Relaxed structures from a DFT study of randomly placed interstitial O atoms in Pd2Si (P-62m); 3.2 per 100 lattice sites

They can include metastable forms, forms that only their symmetry keeps from distorting, and reference structures, such as a clean host or a free molecule. Many lattices were held, and may come from another functional. Learned potentials proposed many of the starting structures, and made any amorphous part.

A periodic cell (6 O, 126 Pd and 63 Si atoms), relaxed in PBEsol with the lattice free:
195
Lattice="0.0021 -11.2938 6.9542 -9.7923 5.6478 6.9529 -9.7835 -5.64 -10.4234" pbc="T T T"
Si -9.794 -5.594 -8.685
Si -9.804 -9.343 -6.992
Pd -8.924 -4.098 -6.997
Pd -8.879 -7.055 -6.924
Pd -11.536 -5.626 -6.901
Si -13.025 -3.652 -6.83
Pd -10.457 -11.135 -5.418
Pd -7.947 -9.121 -5.282
Pd -10.958 -7.907 -5.259
Pd -10.976 -3.322 -5.254
Si -9.734 -5.565 -5.238
Pd -13.754 -5.49 -5.206
Pd -7.209 -5.498 -5.175
Pd -14.247 -2.241 -5.186
Si -13.049 -7.516 -4.122
Pd -12.046 -12.71 -3.613
Pd -11.449 -5.59 -3.608
Pd -8.29 -11.287 -3.544
Pd -12.193 -9.805 -3.548
Si -9.788 -9.396 -3.549
Pd -8.896 -7.097 -3.526
Pd -15.502 -4.158 -3.518
Si -13.042 -3.747 -3.511
Si -9.754 -13.156 -3.434
Si -6.537 -7.506 -3.41
Pd -4.997 -5.653 -3.413
Pd -8.96 -4.14 -3.419
Si -6.547 -3.747 -3.41
Si -16.256 -1.851 -3.435
Si -9.807 -1.889 -3.434
Pd -18.648 -1.476 -3.438
Pd -12.158 -1.496 -3.446
O -12.807 -7.352 -2.437
Pd -11.109 -14.708 -1.763
Pd -7.903 -13.446 -1.782
Si -13.045 -11.265 -1.767
Pd -7.896 -2.189 -1.788
Pd -10.488 -11.173 -1.748
Si -6.59 -11.198 -1.749
Pd -14.631 -9.268 -1.698
Pd -7.881 -9.073 -1.744
Si -9.854 -5.709 -1.726
Si -16.193 -5.615 -1.7
Pd -7.273 -5.645 -1.749
Pd -11.184 -3.508 -1.709
Pd -4.543 -3.415 -1.724
Pd -14.273 -2.271 -1.714
Si -13.057 -0.023 -1.709
Pd -10.491 0.047 -1.747
Pd -16.989 0.054 -1.736
Pd -10.664 -8.147 -1.624
Pd -13.704 -5.16 -1.612
Pd -17.093 -3.041 -1.591
Si -13.021 -7.515 -0.718
Si -3.192 -1.899 -0.374
Pd -5.731 -12.8 -0.197
Si -6.555 -7.51 -0.063
Pd -5.014 -5.632 -0.096
Pd -8.955 -4.144 -0.061
Si -6.58 -3.764 -0.112
Pd -5.803 -1.452 -0.109
Pd -1.721 0.02 -0.067
Si -9.792 -13.146 -0.034
Pd -12.153 -12.701 -0.012
Pd -12.264 -9.69 0.017
Pd -15.272 -7.125 -0.003
Pd -17.919 -5.73 0.01
Si -9.829 -1.909 -0.032
Pd -12.179 -1.469 0.023
Pd -8.303 -0.097 0.037
Si -16.331 1.854 -0.003
Pd -14.702 -11.302 0.137
Pd -8.267 -11.319 0.056
Pd -5.786 -9.784 0.076
Si -16.296 -9.394 0.077
Pd -8.868 -7.09 0.08
Pd -11.538 -5.739 0.083
Pd -2.418 -4.2 0.105
Pd -14.773 -0.085 0.069
Si -9.752 -9.44 0.162
Pd -15.435 -4.143 0.203
Si -13.002 -3.727 0.181
Si -16.297 -1.864 0.327
O -3.886 -1.713 1.189
Pd -7.703 -13.596 1.741
Si -6.444 -11.393 1.722
Pd -10.516 -11.269 1.723
Pd -17.484 -7.922 1.744
Pd -4.969 -7.673 1.748
Si -9.714 -5.601 1.743
Pd -10.99 -3.365 1.712
Pd -1.214 -2.087 1.742
Pd -8.111 2.027 1.741
Si -13.004 -11.267 1.772
Pd -16.992 -11.201 1.788
Pd -7.823 -9.059 1.781
Pd -10.945 -7.918 1.804
Si -16.285 -5.713 1.773
Si -3.389 -5.713 1.771
Pd -13.739 -5.561 1.843
Pd -7.203 -5.514 1.75
Pd -4.994 -3.664 1.835
Pd -7.765 -2.291 1.764
Pd -14.263 -2.205 1.828
Si -13.064 0.033 1.78
Pd -10.533 0.036 1.764
Si -6.536 -0.001 1.773
Pd -14.511 2.152 1.786
Pd -14.502 -9.123 1.865
Pd -3.949 0.513 1.869
O -3.455 -9.854 2.027
Si -3.337 -1.809 2.899
Si -13.062 -7.558 3.013
Pd -2.483 -4.043 3.338
Pd -8.276 -11.342 3.379
Si -9.768 -9.418 3.404
Pd -11.426 -5.596 3.391
Pd -5.661 -12.762 3.531
Pd -14.737 -11.364 3.479
Pd -18.728 -9.769 3.491
Pd -12.211 -9.793 3.489
Pd -5.754 -9.821 3.531
Pd -2.448 -7.179 3.494
Pd -8.869 -7.094 3.484
Pd -15.532 -4.117 3.457
Pd -8.978 -4.148 3.537
Si -13.053 -3.744 3.46
Si -9.822 -1.905 3.5
Pd -12.174 -1.483 3.527
Pd -8.296 -0.078 3.492
Pd -12.208 1.494 3.526
Si -9.825 1.844 3.498
Si -13.051 3.714 3.496
Si -16.331 -9.412 3.571
Pd -15.478 -7.113 3.566
Pd -5.015 -5.712 3.613
Si -6.607 -3.796 3.601
Pd -5.641 -1.492 3.567
Pd -5.801 1.485 3.608
Si -3.254 -9.446 3.682
Si -6.554 -7.565 3.711
O -12.849 -7.107 4.673
Si -6.653 -11.257 5.203
Pd -4.002 -11.265 5.208
Pd -8.006 -9.169 5.223
Pd -1.227 -9.072 5.163
Pd -4.489 -7.952 5.211
Si -9.787 -5.727 5.243
Pd -7.238 -5.598 5.237
Si -3.221 -5.613 5.159
Pd -11.147 -3.452 5.233
Pd -4.651 -3.52 5.234
Pd -14.403 -2.238 5.22
Pd -7.827 -2.232 5.192
Si -13.04 -0.015 5.247
Si -6.604 -0.024 5.241
Pd -14.571 -9.301 5.268
Pd -10.696 -8.111 5.335
Pd -10.494 -0.02 5.311
Pd -8.022 2.102 5.283
Pd -10.953 3.309 5.331
Pd -13.69 -5.062 5.436
Si -13.091 -7.574 6.35
Si -3.24 -9.416 6.795
Pd -8.952 -4.145 6.841
Si -6.521 -3.754 6.844
Si -9.833 -1.924 6.807
Pd -4.981 -5.759 6.902
Pd -5.641 -1.473 6.886
Pd -12.261 -9.753 6.964
Pd -5.775 -9.755 6.952
Si -9.819 -9.475 7.041
Pd -11.437 -5.665 7
Pd -12.302 -1.556 6.987
Pd -8.22 -0.102 7.004
Si -9.819 1.861 7.028
Pd -8.776 -7.124 7.068
Si -13.083 -3.748 7.322
Si -6.49 -7.524 7.588
Pd -13.597 -6.46 8.427
Pd -4.116 -8.035 8.51
Pd -7.229 -5.248 8.605
Pd -10.952 -7.935 8.739
Si -9.749 -5.622 8.721
Pd -10.735 -3.246 8.676
Pd -7.641 -2.307 8.703
Pd -10.467 -0.478 8.703
O -9.436 1.528 8.72
O -6.238 -7.409 9.322
Pd -8.917 -7.144 10.494
Pd -11.483 -5.729 10.502
Pd -8.914 -4.177 10.494
Si -9.747 -1.9 10.565
Si -6.586 -7.563 10.987
Si -9.748 -5.662 12.199

A periodic cell (6 O, 126 Pd and 63 Si atoms), relaxed in PBEsol with the lattice free:
195
Lattice="-9.7731 5.6451 -6.9428 -6.5232 -11.2941 -3.4639 -6.5377 -0.0086 13.9095" pbc="T T T"
Si -16.257 -5.697 -8.729
Pd -14.317 -2.166 -8.68
Si -13.053 -7.542 -7.14
Pd -11.524 -5.625 -7.096
Si -13.038 -3.736 -7.093
Pd -15.376 -4.164 -7.046
Pd -12.079 -1.477 -6.98
Pd -12.248 1.491 -7.007
Pd -10.359 0.469 -5.356
Pd -11.514 -7.616 -5.269
Si -16.2 -5.603 -5.262
Pd -11.454 -3.605 -5.25
Pd -7.907 2.153 -5.259
Pd -10.984 3.378 -5.264
Pd -13.68 -5.606 -5.244
Si -9.878 -5.592 -5.222
Pd -14.188 -2.282 -5.215
Si -12.935 -0.039 -5.202
O -9.617 -1.717 -4.745
Pd -5.671 1.471 -3.587
Si -6.503 -7.49 -3.484
Pd -15.383 -7.071 -3.536
Pd -8.916 -7.119 -3.517
Pd -17.877 -5.615 -3.535
Si -6.538 -3.795 -3.459
Si -16.26 -1.928 -3.527
Pd -5.741 -1.489 -3.518
Pd -14.755 -0.025 -3.499
Pd -12.11 1.447 -3.508
Pd -8.871 4.167 -3.512
Si -9.737 -9.402 -3.359
Si -13.046 -7.511 -3.363
Pd -11.489 -5.632 -3.357
Pd -15.365 -4.172 -3.433
Pd -8.928 -4.178 -3.427
Si -13.034 -3.766 -3.353
Pd -12.193 -1.498 -3.359
Si -9.73 1.919 -3.405
Pd -8.191 0.067 -3.312
Si -9.777 -1.853 -3.063
Pd -14.066 2.301 -1.882
Pd -7.711 -9.008 -1.764
Pd -11.004 -7.904 -1.759
Si -3.301 -5.629 -1.751
Pd -10.954 3.389 -1.795
Pd -13.767 -5.678 -1.711
Si -9.716 -5.695 -1.718
Pd -7.169 -5.7 -1.701
Si -16.304 -5.642 -1.711
Pd -4.678 -3.469 -1.75
Pd -17.459 -3.37 -1.684
Pd -11.032 -3.433 -1.683
Pd -7.774 -2.257 -1.688
Pd -14.422 -2.201 -1.678
Pd -3.908 -0.561 -1.743
Si -13.074 0.044 -1.711
Si -6.38 0.015 -1.723
Pd -10.511 0.118 -1.694
Pd -7.61 2.378 -1.749
O -3.548 1.821 -1.586
Si -9.72 -9.449 -0.296
Si -9.752 -1.81 -0.155
Si -13.095 -7.529 -0.076
Pd -11.51 -5.669 -0.094
Si -13.059 -3.755 -0.089
Pd -8.219 0.081 -0.118
Si -9.763 1.952 -0.114
Si -6.469 -7.512 -0.023
Pd -8.947 -7.195 0.032
Pd -15.438 -7.107 0.045
Pd -8.916 -4.242 0.004
Si -6.493 -3.846 -0.001
Pd -12.14 -1.482 0.004
Pd -14.789 -0.051 0.004
Pd -1.695 0.024 0.011
Pd -4.943 -5.655 0.078
Pd -17.952 -5.592 0.122
Pd -15.395 -4.188 0.055
Si -19.545 -3.759 0.122
Si -16.295 -1.948 0.11
Si -3.258 -1.918 0.114
Pd -5.723 -1.524 0.068
Pd -5.698 1.473 0.117
Pd -12.249 1.56 0.051
Si -13.06 3.749 0.534
O -10.257 -9.759 1.313
O -9.312 -2.19 1.465
Pd -7.491 -8.939 1.708
Pd -7.238 -5.796 1.713
Si -9.913 -5.676 1.749
Pd -20.279 -5.587 1.74
Si -6.592 -0.095 1.734
Si -13.059 -0.009 1.742
Pd -3.939 -0.006 1.691
Pd -10.478 0.324 1.737
Pd -7.945 2.231 1.692
Pd -10.764 3.295 1.66
Pd -11.503 -7.671 1.8
Pd -13.713 -5.714 1.799
Si -16.234 -5.64 1.8
Pd -11.501 -3.644 1.785
Pd -17.469 -3.36 1.832
Pd -4.429 -3.359 1.788
Pd -14.252 -2.27 1.762
Pd -17.007 -0.12 1.756
Pd -14.577 2.035 1.755
Pd -7.211 -2.823 2.059
O -13.163 4.324 2.183
Si -9.738 -9.425 2.935
Si -9.808 -1.874 3.101
Pd -9.02 -7.252 3.358
Pd -18.041 -5.692 3.438
Si -3.19 -1.89 3.413
Pd -12.095 -1.451 3.435
Pd -8.243 0.049 3.404
Pd -1.656 -0.012 3.414
Pd -5.762 1.504 3.353
Pd -12.246 1.562 3.446
Pd -12.323 -9.809 3.487
Pd -15.463 -7.182 3.505
Pd -8.967 -4.294 3.549
Pd -15.414 -4.166 3.538
Si -19.545 -3.759 3.492
Pd -18.729 -1.482 3.5
Pd -5.589 -1.358 3.547
Pd -14.78 -0.069 3.532
Si -9.789 1.923 3.525
Si -13.103 -7.544 3.617
Pd -11.541 -5.652 3.637
Si -13.049 -3.754 3.612
Si -16.306 -1.908 3.639
Si -16.355 1.843 3.564
Pd -15.545 4.126 3.564
Si -13.064 3.81 3.827
Si -6.532 -3.96 3.98
Pd -10.219 -10.506 4.949
Pd -8.46 -2.02 5.043
Pd -20.273 -5.72 5.141
Pd -17.666 -3.458 5.134
Pd -17.573 -7.902 5.234
Pd -11.116 -7.877 5.23
Pd -7.243 -6.099 5.159
Si -9.763 -5.764 5.244
Si -16.33 -5.675 5.202
Pd -11.083 -3.412 5.239
Pd -14.204 -2.274 5.195
Si -12.981 0.017 5.179
Si -6.601 -0.035 5.238
Pd -17.04 0.067 5.191
Pd -10.449 0.188 5.195
Pd -14.348 2.177 5.18
Pd -7.849 2.203 5.205
Pd -11.013 3.383 5.201
Pd -14.407 -9.077 5.307
Pd -13.814 -5.703 5.275
Pd -3.769 -0.664 5.509
O -6.574 -3.354 5.606
Si -16.338 1.913 6.74
Si -13.021 -3.807 6.779
Pd -14.785 -0.077 6.847
Pd -12.162 -9.847 6.893
Si -13.061 -7.531 6.877
Pd -11.543 -5.681 6.938
Pd -15.545 -4.109 6.919
Pd -12.118 -1.427 6.892
Pd -15.438 4.134 6.859
Pd -8.959 -7.19 7.019
Pd -15.522 -7.143 7.026
Pd -8.995 -4.216 6.985
Pd -8.289 -0.007 6.996
Pd -12.215 1.498 6.988
Si -9.807 1.859 7.01
Si -13.052 3.729 6.992
Si -9.805 -1.906 7.056
Pd -5.737 -1.439 7.132
Si -6.648 -3.847 7.248
Si -16.31 -1.892 7.428
Pd -13.976 -2.548 8.527
Pd -14.007 -8.865 8.658
Pd -11.091 -7.893 8.696
Si -9.841 -5.681 8.697
Pd -13.796 -5.611 8.676
Pd -11.156 -3.462 8.679
Pd -7.863 -2.231 8.715
Si -13.147 -0.067 8.653
Pd -10.506 -0.029 8.722
Si -6.579 0.021 8.736
Si -9.844 -1.933 10.289
Pd -11.538 -5.655 10.411
Pd -8.98 -4.161 10.405
Pd -12.151 -9.799 10.473
Pd -8.305 0.027 10.457
Si -9.817 1.893 10.59
Pd -7.954 -2.187 12.186
Si -6.557 0.072 12.156

A periodic cell (6 O, 126 Pd and 63 Si atoms), relaxed in PBEsol with the lattice free:
195
Lattice="-9.8367 5.6783 3.4026 0.0124 11.4114 -10.2602 -9.8642 -5.7019 -10.2441" pbc="T T T"
O -12.574 7.228 -19.211
Si -9.874 5.691 -18.753
Si -13.108 7.512 -17.541
Pd -8.993 4.106 -17.087
Pd -11.544 5.536 -17.067
Si -9.889 1.891 -17.017
Pd -8.866 7.044 -17.001
Si -16.306 9.38 -16.778
Pd -11.876 7.662 -15.538
Pd -17.608 7.89 -15.387
Pd -7.417 9.005 -15.416
Pd -17.133 11.264 -15.383
Pd -11.118 3.406 -15.304
Pd -13.796 5.536 -15.33
Pd -7.248 5.523 -15.334
Si -9.863 5.62 -15.335
Pd -14.411 9.087 -15.3
O -9.91 8.814 -15.078
Si -9.881 1.87 -13.666
Si -13.12 3.773 -13.655
Si -6.594 3.8 -13.658
Pd -5.548 9.966 -13.66
Pd -14.921 11.354 -13.67
Pd -12.289 1.507 -13.629
Pd -8.991 4.12 -13.641
Pd -15.507 4.176 -13.58
Pd -11.565 5.645 -13.593
Pd -8.871 7.068 -13.605
Pd -15.509 7.155 -13.605
Si -6.492 7.61 -13.632
Si -16.419 9.425 -13.618
Pd -12.309 9.851 -13.595
Si -13.14 7.553 -13.521
Si -9.836 9.51 -13.493
Pd -7.776 9.177 -12.148
Pd -10.541 11.457 -12.098
Pd -11.081 7.937 -11.999
Pd -4.503 7.953 -12.019
Si -13.174 11.424 -12.008
Si -6.555 11.448 -12.03
Pd -14.459 13.64 -12.019
Si -13.135 0.029 -11.897
Pd -10.56 0.054 -11.941
Pd -14.457 2.208 -11.876
Pd -7.983 2.192 -11.905
Pd -11.084 3.409 -11.873
Pd -7.2 5.538 -11.927
Si -9.771 5.608 -11.949
Si -16.416 5.692 -11.918
Pd -17.716 7.9 -11.949
Pd -14.521 9.175 -11.906
Pd -13.803 5.736 -11.813
Si -13.138 3.794 -10.47
Si -9.869 13.291 -10.467
Pd -8.851 7.256 -10.439
Si -9.807 9.524 -10.446
Si -3.264 9.462 -10.38
Pd -5.706 9.9 -10.368
Pd -8.291 11.309 -10.397
Pd -1.649 11.251 -10.358
Si -9.867 -1.929 -10.281
Pd -12.243 -1.5 -10.267
Pd -14.939 -0.052 -10.264
Si -16.476 1.967 -10.337
Pd -18.186 5.684 -10.273
Pd -11.401 5.77 -10.292
Si -13.16 7.637 -10.289
Si -6.486 7.66 -10.33
Pd -12.249 9.881 -10.345
Pd -14.837 11.433 -10.282
Pd -12.234 12.891 -10.34
Pd -9.044 -4.23 -10.184
Pd -8.39 -0.035 -10.159
Pd -12.289 1.519 -10.179
Si -9.849 1.89 -10.222
Pd -15.576 4.179 -10.224
Pd -4.949 5.825 -10.241
Pd -15.589 7.217 -10.201
Pd -5.761 12.958 -10.217
Pd -5.872 1.694 -10.118
Si -6.566 3.945 -10.102
Pd -8.93 4.206 -10.129
O -12.71 4.153 -8.816
Pd -17.15 0.428 -8.655
Pd -8.329 13.357 -8.693
Pd -10.98 14.747 -8.663
Pd -14.388 -2.193 -8.569
Pd -17.832 3.47 -8.56
Pd -4.561 3.586 -8.568
Si -9.656 5.931 -8.577
Pd -7.188 5.956 -8.584
O -12.803 7.321 -8.593
Pd -10.584 8.331 -8.567
Pd -7.743 9.109 -8.576
Pd -10.495 11.324 -8.588
Si -6.584 11.325 -8.573
Si -13.071 11.361 -8.601
Si -13.184 -0.03 -8.542
Pd -10.583 -0.021 -8.488
Si -6.651 0.013 -8.52
Pd -14.747 2.031 -8.473
Si -16.595 5.683 -8.466
Si -3.245 5.8 -8.542
Pd -4.508 8.01 -8.54
Pd -1.342 9.078 -8.515
Pd -14.697 9.344 -8.503
Pd -3.982 10.919 -8.498
Pd -7.913 -2.267 -8.367
Pd -10.656 -3.059 -8.257
Pd -8.03 2.153 -8.334
Pd -10.711 3.086 -8.292
Pd -14.299 5.709 -8.267
O -7.079 15.178 -8.115
Si -13.345 3.68 -7.203
Pd -5.608 1.528 -6.967
Si -6.488 3.843 -6.979
Pd -11.386 5.814 -6.97
Pd -5.599 -1.406 -6.923
Pd -2.405 4.223 -6.866
Pd -8.823 4.406 -6.902
Si -13.225 7.685 -6.887
Pd -12.249 9.912 -6.853
Pd -5.566 12.811 -6.893
Pd -12.215 12.901 -6.923
Pd -12.334 -1.515 -6.808
Pd -12.378 1.448 -6.85
Pd -4.999 5.736 -6.835
Pd -5.734 9.839 -6.751
Pd -8.26 11.355 -6.796
Si -9.831 13.254 -6.766
Pd -14.9 -0.092 -6.74
Pd -15.702 4.031 -6.725
Pd -2.417 7.191 -6.737
Pd -8.881 7.289 -6.687
Si -6.522 7.602 -6.73
Si -3.297 9.418 -6.71
Pd -9.039 15.55 -6.742
Pd -8.309 -0.046 -6.624
Si -16.49 1.786 -6.648
Si -9.866 1.764 -6.585
Si -9.817 9.549 -6.648
Si -9.793 -1.903 -6.427
Pd -11.854 3.703 -5.391
Pd -13.778 5.8 -5.381
Pd -7.381 2.547 -5.153
Pd -11.238 7.927 -5.205
Si -13.168 -0.052 -5.07
Pd -10.69 -0.024 -5.084
Si -6.415 0.083 -5.132
Pd -3.941 0.099 -5.144
Pd -14.451 2.167 -5.067
Pd -4.539 3.46 -5.139
Si -3.301 5.644 -5.083
Pd -0.734 5.637 -5.089
Si -9.859 5.687 -5.148
Pd -4.597 7.893 -5.059
Si -6.5 11.396 -5.087
Pd -10.546 11.484 -5.122
O -9.801 2.557 -5.033
Pd -7.201 5.714 -5.046
Pd -7.828 9.224 -5.017
Pd -8.29 0.005 -3.57
Si -16.354 1.89 -3.507
Pd -11.585 5.711 -3.488
Pd -9.06 7.28 -3.477
Si -13.1 7.616 -3.504
Pd -12.288 1.539 -3.418
Si -9.848 1.923 -3.404
Si -3.249 1.911 -3.394
Si -13.129 3.827 -3.358
Si -0.036 3.839 -3.428
Si -6.587 7.612 -3.449
Si -9.863 9.54 -3.442
Pd -8.308 11.427 -3.392
Pd -5.609 1.542 -3.349
Pd -2.417 4.186 -3.339
Pd -8.926 4.318 -3.313
Pd -4.994 5.693 -3.348
Si -6.536 3.846 -3.248
Pd -7.917 2.192 -1.818
Pd -11.148 3.49 -1.781
Pd -1.325 2.185 -1.676
Pd -4.603 3.496 -1.656
Si -9.915 5.785 -1.746
Pd -7.263 5.968 -1.736
Pd -11.279 7.911 -1.731
Pd -7.88 9.18 -1.743
Pd -3.967 0.046 -1.638
Si -3.346 1.944 -0.251
Pd -8.932 4.215 -0.174
Pd -9.096 7.274 -0.071
Si -13.057 3.765 -0.003
Pd -11.584 5.655 0.019
Si -6.631 3.814 0.402
Si -9.764 5.638 1.661
